Relaxed structures from a DFT study of the aqueous cleavage of the Si-Ge bond of Si(GeH3)2(OH)-GeH3 (a cluster model of SiGe) by F⁻; 3 further explicit waters

They can include metastable forms and fragments. Learned potentials proposed many of the starting structures.

The reactants' complex (1 F, 3 Ge, 16 H, 4 O and 1 Si atoms, charge -1, singlet), relaxed in B3LYP-D4 in a continuum of water:
25
pbc="F F F"
O -0.674 -0.972 0.876
Si -0.97 -0.044 -0.472
Ge 0.595 1.766 -0.665
Ge -3.167 0.867 -0.218
Ge -0.914 -1.339 -2.492
F 1.704 -1.65 1.259
O 2.93 -1.782 -1.043
O 2.325 0.522 2.548
O -0.418 0.683 3.196
H 0.283 -1.29 1.021
H 0.489 2.738 0.532
H 0.306 2.573 -1.951
H 2.055 1.271 -0.74
H -3.27 1.732 1.057
H -4.234 -0.246 -0.123
H -3.517 1.758 -1.429
H 0.49 -1.902 -2.81
H -1.341 -0.465 -3.692
H -1.883 -2.541 -2.415
H 2.231 -1.661 -1.703
H 2.456 -1.731 -0.17
H 2.143 -0.312 2.031
H 2.52 1.193 1.876
H 0.555 0.737 3.065
H -0.693 0.095 2.463

The products' complex (1 F, 3 Ge, 16 H, 4 O and 1 Si atoms, charge -1, singlet), relaxed in B3LYP-D4 in a continuum of water:
25
pbc="F F F"
O -0.008 -1.138 -1.079
Si 1.317 -0.33 -1.408
Ge 0.991 2.048 -1.629
Ge 3.124 -0.826 0.103
Ge -0.986 1.422 1.949
F 1.913 -0.775 -2.892
O -3.199 -1.731 0.743
O -2.451 -0.327 -1.591
O -0.474 -2.317 1.229
H -1.493 -0.599 -1.432
H 2.072 2.702 -2.524
H 1.063 2.758 -0.258
H -0.384 2.397 -2.246
H 4.422 -0.068 -0.266
H 2.775 -0.433 1.556
H 3.47 -2.335 0.113
H -1.637 1.548 0.564
H -0.67 2.827 2.493
H -1.956 0.712 2.912
H -3.049 -1.213 -0.079
H -2.288 -1.979 1.016
H -2.471 0.619 -1.386
H 0.315 0.613 1.843
H -0.153 -1.707 1.909
H -0.244 -1.867 0.359

An intermediate (1 F, 3 Ge, 16 H, 4 O and 1 Si atoms, charge -1, singlet), relaxed in B3LYP-D4 in a continuum of water:
25
pbc="F F F"
O -0.628 1.432 -0.094
Si -0.724 -0.132 0.596
Ge -2.501 -0.728 2.104
Ge 0.849 -1.866 0.036
Ge 0.739 0.715 2.473
F -1.785 -0.603 -0.81
O 1.911 2.118 -0.912
O 1.89 0.286 -3.058
O -0.799 -0.492 -3.319
H -1.158 1.524 -0.903
H -1.947 -1.32 3.425
H -3.535 -1.748 1.56
H -3.312 0.529 2.514
H 2.292 -1.322 -0.11
H 0.545 -2.675 -1.252
H 0.91 -2.895 1.195
H 1.186 -0.374 3.503
H 0.11 1.819 3.388
H 2.1 1.362 2.046
H 2.487 1.851 -0.179
H 1.002 1.928 -0.579
H 0.944 0.028 -3.128
H 1.926 0.911 -2.302
H -1.198 -0.544 -2.421
H -1.304 0.199 -3.774

An intermediate (1 F, 3 Ge, 16 H, 4 O and 1 Si atoms, charge -1, singlet), relaxed in B3LYP-D4 in a continuum of water:
25
pbc="F F F"
O -0.791 -0.141 -1.227
Si -1.611 -0.981 -0.065
Ge -2.661 0.373 1.605
Ge -0.487 -2.972 0.638
Ge 1.018 0.197 1.774
F -2.893 -1.582 -0.938
O -0.071 2.39 -0.888
O 2.129 2.044 -2.512
O 1.922 -0.594 -1.731
H 0.945 -0.565 -1.614
H -2.43 -0.227 3.006
H -4.196 0.435 1.375
H -2.143 1.825 1.6
H -1.154 -4.229 0.013
H -0.575 -3.127 2.169
H 0.998 -2.996 0.226
H 2.389 -0.112 0.986
H 1.726 0.26 3.213
H 1.12 1.789 1.536
H 0.318 2.336 0.006
H -0.585 0.83 -1.083
H 1.937 2.115 -3.46
H 0.711 2.383 -1.493
H 2.133 1.073 -2.321
H 2.252 -0.525 -0.815

A reactant or product on its own (3 Ge, 10 H, 1 O and 1 Si atoms, singlet), relaxed in B3LYP-D4 in a continuum of water:
15
pbc="F F F"
O -1.601 1.31 -0.637
Si -0.357 0.302 -0.127
Ge -1.096 -1.977 -0.01
Ge 0.245 1.088 2.049
Ge 1.526 0.444 -1.608
H -1.98 1.153 -1.516
H -2.286 -2.132 0.962
H -1.546 -2.491 -1.396
H 0.051 -2.884 0.485
H -0.954 1.015 3.019
H 0.738 2.549 1.998
H 1.381 0.213 2.617
H 2.654 -0.492 -1.122
H 1.14 0.02 -3.042
H 2.087 1.881 -1.673
